Relaxed point defects in Co3NiSi8 (Pm-3m)

Each is one defect in a periodic cell, named by the atoms that it adds and removes. Nearby atoms may have rearranged, and its site needn't be the most stable one. Unless it was free, the lattice is the bulk crystal's, which may come from another functional.

Al in place of one Co atom (AlCo23Ni8Si64), relaxed in r2SCAN:
96
Lattice="10.6473 0 0 0 10.6473 0 0 0 10.6473" pbc="T T T"
Ni 5.326 0.001 0
Ni 5.326 5.325 0.001
Si 1.437 1.24 1.24
Si 9.215 1.24 1.24
Si 1.436 4.086 1.238
Si 9.216 4.087 1.239
Si 4.007 1.341 1.34
Si 6.646 1.341 1.34
Si 4.006 3.985 1.341
Si 6.646 3.986 1.341
Si 1.349 6.69 1.337
Si 3.99 6.672 1.34
Si 6.662 6.672 1.34
Si 9.303 6.691 1.336
Si 1.349 9.283 1.337
Si 3.991 9.301 1.34
Si 6.662 9.301 1.34
Si 9.303 9.283 1.337
Al 0.002 2.663 2.663
Co 5.326 2.663 2.663
Co 2.664 5.328 2.663
Co 7.988 5.329 2.663
Co 0.002 7.987 2.662
Co 5.326 7.987 2.663
Co 2.666 10.645 2.663
Co 7.987 10.644 2.663
Si 4.007 1.341 3.985
Si 6.646 1.341 3.985
Si 4.006 3.985 3.985
Si 6.646 3.985 3.985
Si 1.349 6.69 3.989
Si 3.99 6.672 3.985
Si 6.662 6.672 3.986
Si 9.303 6.691 3.989
Si 1.349 9.283 3.988
Si 3.991 9.302 3.986
Si 6.662 9.301 3.986
Si 9.303 9.283 3.989
Si 1.437 1.239 4.086
Si 9.216 1.239 4.086
Si 1.435 4.087 4.087
Si 9.217 4.088 4.087
Ni 5.326 0.002 5.325
Co 2.665 2.663 5.328
Co 7.988 2.663 5.328
Ni 0.002 5.341 5.34
Ni 5.326 5.325 5.324
Co 2.671 7.987 5.327
Co 7.981 7.987 5.328
Ni 0.002 10.634 5.339
Si 1.349 1.337 6.69
Si 3.991 1.341 6.672
Si 6.662 1.341 6.672
Si 9.303 1.337 6.69
Si 1.349 3.989 6.69
Si 3.99 3.986 6.672
Si 6.662 3.987 6.672
Si 9.303 3.989 6.69
Si 1.356 6.675 6.674
Si 3.991 6.668 6.668
Si 6.661 6.669 6.668
Si 9.297 6.675 6.674
Si 1.357 9.3 6.673
Si 3.992 9.305 6.668
Si 6.661 9.305 6.669
Si 9.296 9.3 6.674
Co 2.672 -0.001 7.986
Co 0.002 2.663 7.986
Co 5.327 2.664 7.986
Co 2.671 5.328 7.986
Co 7.981 5.328 7.986
Co 0.003 7.988 7.987
Co 5.326 7.986 7.986
Co 7.981 10.646 7.986
Si 1.349 1.337 9.283
Si 3.991 1.341 9.301
Si 6.662 1.341 9.301
Si 9.303 1.337 9.283
Si 1.349 3.989 9.283
Si 3.991 3.987 9.301
Si 6.662 3.987 9.301
Si 9.303 3.989 9.283
Si 1.357 6.674 9.299
Si 3.991 6.669 9.304
Si 6.661 6.669 9.304
Si 9.296 6.674 9.299
Si 1.357 9.301 9.3
Si 3.992 9.304 9.304
Si 6.661 9.304 9.304
Si 9.296 9.3 9.3
Co 2.666 2.663 10.644
Co 7.987 2.663 10.644
Ni 0.002 5.34 10.633
Co 2.672 7.987 10.646
Co 7.981 7.987 10.645
Ni 0.003 10.635 10.635

Al in place of one Ni atom (AlCo24Ni7Si64), relaxed in r2SCAN:
96
Lattice="10.6473 0 0 0 10.6473 0 0 0 10.6473" pbc="T T T"
Al 0.003 0.001 0.001
Ni 5.327 0.001 0.001
Co 2.673 2.672 0.001
Co 7.979 2.673 0.001
Ni 0.002 5.325 0.001
Ni 5.326 5.325 0.001
Co 2.674 7.978 0.001
Co 7.978 7.977 0.001
Si 4.004 1.346 1.346
Si 6.649 1.347 1.346
Si 1.348 4.003 1.346
Si 3.991 3.99 1.348
Si 6.661 3.99 1.348
Si 9.305 4.003 1.347
Si 1.348 6.647 1.346
Si 9.304 6.647 1.346
Si 3.992 6.66 1.348
Si 6.661 6.66 1.348
Si 4.004 9.304 1.346
Si 6.648 9.303 1.346
Si 1.429 1.429 1.429
Si 9.223 1.429 1.428
Si 1.43 9.221 1.428
Si 9.223 9.221 1.428
Co 2.673 0.001 2.672
Co 7.979 0.002 2.672
Co 0.003 2.673 2.673
Co 5.326 2.667 2.666
Co 2.668 5.325 2.666
Co 7.984 5.325 2.667
Co 0.003 7.978 2.672
Co 5.326 7.983 2.667
Si 1.348 1.347 4.002
Si 3.992 1.349 3.99
Si 6.661 1.349 3.99
Si 9.305 1.347 4.003
Si 1.35 3.991 3.99
Si 3.987 3.985 3.985
Si 6.665 3.986 3.985
Si 9.303 3.991 3.99
Si 1.35 6.66 3.99
Si 3.987 6.664 3.985
Si 6.665 6.664 3.986
Si 9.303 6.66 3.99
Si 1.348 9.304 4.002
Si 3.992 9.302 3.99
Si 6.661 9.302 3.99
Si 9.305 9.303 4.002
Ni 0.002 0.001 5.325
Ni 5.327 0.002 5.324
Co 2.669 2.667 5.325
Co 7.984 2.668 5.325
Ni 0.003 5.326 5.325
Ni 5.326 5.325 5.324
Co 2.668 7.983 5.325
Co 7.984 7.983 5.325
Si 1.348 1.347 6.647
Si 9.304 1.347 6.647
Si 1.348 9.304 6.647
Si 9.305 9.303 6.647
Si 3.992 1.349 6.659
Si 6.661 1.349 6.659
Si 1.35 3.99 6.659
Si 3.987 3.986 6.664
Si 6.665 3.986 6.664
Si 9.303 3.99 6.659
Si 1.35 6.66 6.66
Si 3.987 6.664 6.664
Si 6.665 6.664 6.663
Si 9.303 6.66 6.66
Si 3.992 9.302 6.659
Si 6.661 9.302 6.659
Co 2.674 0.002 7.977
Co 7.979 0.001 7.977
Co 0.003 2.673 7.977
Co 5.326 2.668 7.983
Co 2.668 5.325 7.983
Co 7.984 5.325 7.982
Co 0.003 7.978 7.978
Co 5.326 7.983 7.982
Si 1.43 1.428 9.22
Si 9.223 1.429 9.221
Si 1.431 9.222 9.221
Si 9.222 9.222 9.222
Si 4.004 1.347 9.303
Si 6.649 1.347 9.303
Si 1.348 4.003 9.303
Si 3.991 3.99 9.302
Si 6.661 3.99 9.301
Si 9.305 4.003 9.303
Si 1.348 6.647 9.303
Si 9.304 6.647 9.303
Si 3.992 6.66 9.301
Si 6.661 6.66 9.301
Si 4.005 9.303 9.303
Si 6.648 9.303 9.303

Al in place of one Si atom (AlCo24Ni8Si63), relaxed in r2SCAN:
96
Lattice="10.6473 0 0 0 10.6473 0 0 0 10.6473" pbc="T T T"
Al 1.335 1.335 1.335
Si 3.98 1.343 1.343
Si 6.665 1.342 1.342
Si 9.306 1.344 1.344
Si 1.343 3.98 1.343
Si 3.987 3.987 1.342
Si 6.665 3.985 1.342
Si 9.298 3.987 1.343
Si 1.342 6.665 1.342
Si 3.985 6.665 1.342
Si 6.666 6.666 1.343
Si 9.302 6.664 1.342
Si 1.344 9.306 1.344
Si 3.987 9.298 1.343
Si 6.664 9.302 1.342
Si 9.301 9.301 1.344
Co 5.327 2.665 2.665
Co 10.609 2.7 2.7
Co 2.665 5.327 2.665
Co 7.979 5.329 2.665
Co 5.329 7.979 2.665
Co 10.644 7.98 2.664
Co 2.7 10.609 2.7
Co 7.98 10.644 2.664
Si 1.343 1.343 3.98
Si 3.987 1.342 3.987
Si 6.665 1.342 3.985
Si 9.298 1.343 3.987
Si 1.342 3.987 3.987
Si 3.983 3.983 3.983
Si 6.663 3.983 3.983
Si 9.288 3.999 3.999
Si 1.342 6.665 3.985
Si 3.983 6.663 3.983
Si 6.666 6.666 3.987
Si 9.303 6.666 3.984
Si 1.343 9.298 3.987
Si 3.999 9.288 3.999
Si 6.666 9.303 3.984
Si 9.304 9.304 3.981
Co 2.665 2.665 5.327
Co 7.979 2.665 5.329
Ni 5.325 5.325 5.325
Ni 10.645 5.33 5.33
Co 2.665 7.979 5.329
Co 7.986 7.986 5.325
Ni 5.33 10.645 5.33
Ni 10.645 10.645 5.326
Si 1.342 1.342 6.665
Si 3.985 1.342 6.665
Si 6.666 1.343 6.666
Si 9.302 1.342 6.664
Si 1.342 3.985 6.665
Si 3.983 3.983 6.663
Si 6.666 3.987 6.666
Si 9.303 3.984 6.666
Si 1.343 6.666 6.666
Si 3.987 6.666 6.666
Si 6.666 6.666 6.666
Si 9.3 6.666 6.666
Si 1.342 9.302 6.664
Si 3.984 9.303 6.666
Si 6.666 9.3 6.666
Si 9.305 9.305 6.664
Co 5.329 2.665 7.979
Co 10.644 2.664 7.98
Co 2.665 5.329 7.979
Co 7.986 5.325 7.986
Co 5.325 7.986 7.986
Co 10.646 7.98 7.98
Co 2.664 10.644 7.98
Co 7.98 10.646 7.98
Si 1.344 1.344 9.306
Si 3.987 1.343 9.298
Si 6.664 1.342 9.302
Si 9.301 1.344 9.301
Si 1.343 3.987 9.298
Si 3.999 3.999 9.288
Si 6.666 3.984 9.303
Si 9.304 3.981 9.304
Si 1.342 6.664 9.302
Si 3.984 6.666 9.303
Si 6.666 6.666 9.3
Si 9.305 6.664 9.305
Si 1.344 9.301 9.301
Si 3.981 9.304 9.304
Si 6.664 9.305 9.305
Si 9.287 9.287 9.287
Co 2.7 2.7 10.609
Co 7.98 2.664 10.644
Ni 5.33 5.33 10.645
Ni 10.645 5.326 10.645
Co 2.664 7.98 10.644
Co 7.98 7.98 10.646
Ni 5.326 10.645 10.645
Ni 10.612 10.612 10.612
